Relaxed surfaces of SrY3Sc4S8 (P2/m)

Miller indices refer to the conventional cell with roughly a = 7.7 Å, b = 3.8 Å, c = 10.8 Å, beta = 89.4°. A slab's termination, or an adsorbate's site, needn't be the most stable one. Unless it was free, the lattice is the bulk crystal's, which may come from another functional.

A (001) slab with S2ScSr beyond the crystal's formula (S10Sc5Sr2Y3), relaxed in r2SCAN:
20
Lattice="3.8227 0 0 0 7.7023 0 0 0 26.347" pbc="T T F"
S 1.911 5.56 7.611
Sr 0 7.698 7.636
S 1.911 2.116 7.704
Sc 0 3.839 8.061
Sc 1.911 2.038 10.418
Y 1.911 5.706 10.44
S 0 0.082 10.522
S 0 3.775 10.513
S 1.911 1.827 13.115
Sc 0 0.007 13.174
Y 0 3.858 13.174
S 1.911 5.889 13.232
S 0 3.941 15.834
S 0 7.634 15.825
Y 1.911 2.01 15.907
Sc 1.911 5.678 15.929
Sc 0 3.877 18.286
S 1.911 5.6 18.643
Sr 0 0.018 18.711
S 1.911 2.156 18.736

A (001) slab with S4Sc2 beyond the crystal's formula (S20Sc10Sr2Y6), relaxed in r2SCAN:
38
Lattice="7.6453 0 0 0 7.7023 0 0 0 26.347" pbc="T T F"
Sr 3.823 7.655 7.514
S 1.928 5.493 7.72
S 5.718 5.493 7.72
S 1.916 2.072 7.835
S 5.73 2.072 7.835
Sc 0 3.777 8.025
Sc 3.823 3.78 8.027
S 0 0.075 10.533
S 3.823 0.076 10.479
Sc 1.821 1.926 10.462
Sc 5.824 1.926 10.462
S 0 3.78 10.469
S 3.823 3.768 10.51
Y 1.856 5.788 10.455
Y 5.789 5.788 10.455
Sc 3.823 0.008 13.14
S 1.912 1.84 13.117
S 5.733 1.84 13.117
Y 0 3.851 13.111
Sc 0 0.006 13.207
Y 3.823 3.865 13.237
S 1.91 5.876 13.23
S 5.735 5.876 13.23
S 0 3.948 15.837
S 3.823 7.641 15.814
Y 1.967 1.928 15.892
Y 5.679 1.928 15.892
S 3.823 3.936 15.878
Sc 2.001 5.79 15.885
Sc 5.644 5.79 15.885
S 0 7.64 15.868
Sc 0 3.936 18.32
Sc 3.823 3.939 18.322
S 1.907 5.645 18.512
S 5.738 5.645 18.512
S 1.895 2.223 18.627
S 5.75 2.223 18.627
Sr 0 0.061 18.833

A (001) slab with S6Sc3Y3 beyond the crystal's formula (S14Sc7SrY6), relaxed in r2SCAN:
28
Lattice="3.8227 0 0 0 7.7023 0 0 0 31.7722" pbc="T T F"
S 0 0.081 7.64
S 0 3.761 7.608
Y 1.911 5.789 7.929
Sc 1.911 1.898 8.004
Sc 0 7.7 10.35
Y 0 3.844 10.442
S 1.911 1.836 10.472
S 1.911 5.854 10.554
S 0 7.622 13.024
Sc 1.911 5.704 13.145
Y 1.911 1.976 13.158
S 0 3.931 13.225
S 1.911 5.609 15.826
Sr 0 0 15.886
S 1.911 2.094 15.946
Sc 0 3.851 15.886
S 0 3.771 18.547
Sc 1.911 1.999 18.627
Y 1.911 5.726 18.614
S 0 0.08 18.748
S 1.911 1.848 21.218
Y 0 3.858 21.331
S 1.911 5.866 21.3
Sc 0 0.002 21.422
Y 1.911 1.913 23.843
Sc 1.911 5.804 23.768
S 0 7.621 24.132
S 0 3.942 24.164

A (001) slab with S4Sr2 beyond the crystal's formula (S36Sc16Sr6Y12), relaxed in r2SCAN:
70
Lattice="7.6453 0 0 0 7.7023 0 0 0 37.1907" pbc="T T F"
S 1.911 2.311 7.216
Sr 0.032 0.141 7.641
Sr 3.791 0.141 7.641
S 1.911 5.676 7.693
S 5.734 5.653 7.658
S 5.734 2.211 7.753
Sc 0.028 3.912 8.006
Sc 3.795 3.912 8.006
S 3.849 0.104 10.504
S 7.619 0.104 10.504
Sc 5.734 2.006 10.495
S 0.006 3.827 10.462
S 3.816 3.827 10.462
Y 1.911 5.832 10.501
Y 5.734 5.817 10.492
Sc 3.851 0.018 13.085
Sc 7.617 0.018 13.085
S 5.734 1.864 13.124
Y 3.834 3.871 13.149
Y 7.634 3.871 13.149
S 1.911 1.865 13.179
S 1.911 5.882 13.25
S 5.734 5.88 13.229
S -0.001 7.647 15.733
S 3.823 7.647 15.733
Y 1.911 1.998 15.913
Y 5.734 1.995 15.869
S 0.004 3.949 15.925
S 3.819 3.949 15.925
Sc 1.911 5.726 15.889
Sc 5.734 5.726 15.86
S 1.911 5.623 18.545
S 5.734 5.624 18.511
Sr 0 0.014 18.595
Sr 3.823 0.014 18.595
S 5.734 2.108 18.646
Sc 0 3.865 18.595
Sc 3.823 3.865 18.595
S 1.911 2.106 18.679
Sc 1.911 2.004 21.331
Sc 5.734 2.004 21.302
S 3.827 3.781 21.266
S 7.641 3.781 21.266
Y 1.911 5.735 21.322
Y 5.734 5.733 21.277
S 0.001 0.083 21.457
S 3.822 0.083 21.457
S 5.734 1.848 23.941
S 1.911 1.85 23.962
Y 0.011 3.859 24.042
Y 3.811 3.859 24.042
S 5.734 5.866 24.012
Sc 0.028 0.01 24.106
Sc 3.794 0.01 24.106
S 1.911 5.866 24.067
Y 1.911 1.913 26.698
Y 5.734 1.898 26.69
S 3.829 3.903 26.729
S 7.639 3.903 26.729
Sc 1.911 5.725 26.696
S 0.026 7.626 26.687
S 3.796 7.626 26.687
Sc 3.851 3.818 29.185
Sc 7.617 3.818 29.185
S 1.911 5.519 29.438
S 1.911 2.077 29.533
S 5.734 2.054 29.497
Sr 3.854 7.589 29.55
Sr 7.614 7.589 29.55
S 5.734 5.42 29.975

A (001) slab with S12Sc6Sr3Y beyond the crystal's formula (S36Sc18Sr6Y10), relaxed in r2SCAN:
70
Lattice="7.6453 0 0 0 7.7023 0 0 0 37.1907" pbc="T T F"
S 1.911 5.362 7.273
S 5.734 5.45 7.699
Sr 0.036 7.548 7.68
Sr 3.787 7.548 7.68
S 1.911 1.991 7.796
S 5.734 2.011 7.768
Sc 0.037 3.74 8.042
Sc 3.785 3.74 8.042
S 3.84 0.044 10.525
S 7.628 0.044 10.525
Sc 1.911 1.883 10.512
Sc 5.734 1.891 10.514
S 0.016 3.741 10.49
S 3.807 3.741 10.49
Y 5.734 5.715 10.516
Sc 3.834 0.019 13.096
Sc 7.634 0.019 13.096
S 1.911 1.834 13.13
S 5.734 1.839 13.125
Y 0.003 3.838 13.164
Y 3.819 3.838 13.164
S 5.734 5.856 13.25
S 1.911 5.852 13.255
S 0 7.627 15.737
S 3.823 7.627 15.737
Y 1.911 1.977 15.867
Y 5.734 1.982 15.867
S 0.005 3.937 15.933
S 3.818 3.937 15.933
Sc 1.911 5.71 15.898
Sc 5.734 5.711 15.879
S 5.734 5.622 18.543
Sr 0 0.014 18.595
Sr 3.823 0.014 18.595
S 1.911 2.108 18.647
S 5.734 2.106 18.638
Sc 0 3.865 18.595
Sc 3.823 3.865 18.595
S 1.911 5.625 18.553
Sc 1.911 2.019 21.311
Sc 5.734 2.02 21.292
S 3.827 3.793 21.257
S 7.641 3.793 21.257
Y 1.911 5.748 21.324
Y 5.734 5.754 21.324
S 0 0.104 21.453
S 3.822 0.104 21.453
S 1.911 1.874 23.941
S 5.734 1.878 23.936
Y 3.826 3.892 24.027
Y 7.642 3.892 24.027
Sc 0.011 0.009 24.095
Sc 3.811 0.009 24.095
S 1.911 5.891 24.066
S 5.734 5.897 24.061
Y 1.911 2.015 26.675
S 3.839 3.99 26.701
S 7.629 3.99 26.701
Sc 1.911 5.839 26.677
Sc 5.734 5.847 26.678
S 0.017 7.687 26.666
S 3.806 7.687 26.666
Sc 3.86 3.99 29.149
Sc 7.608 3.99 29.149
S 1.911 5.719 29.422
S 5.734 5.74 29.395
Sr 3.859 0.182 29.511
Sr 7.609 0.182 29.511
S 1.911 2.281 29.491
S 5.734 2.368 29.918
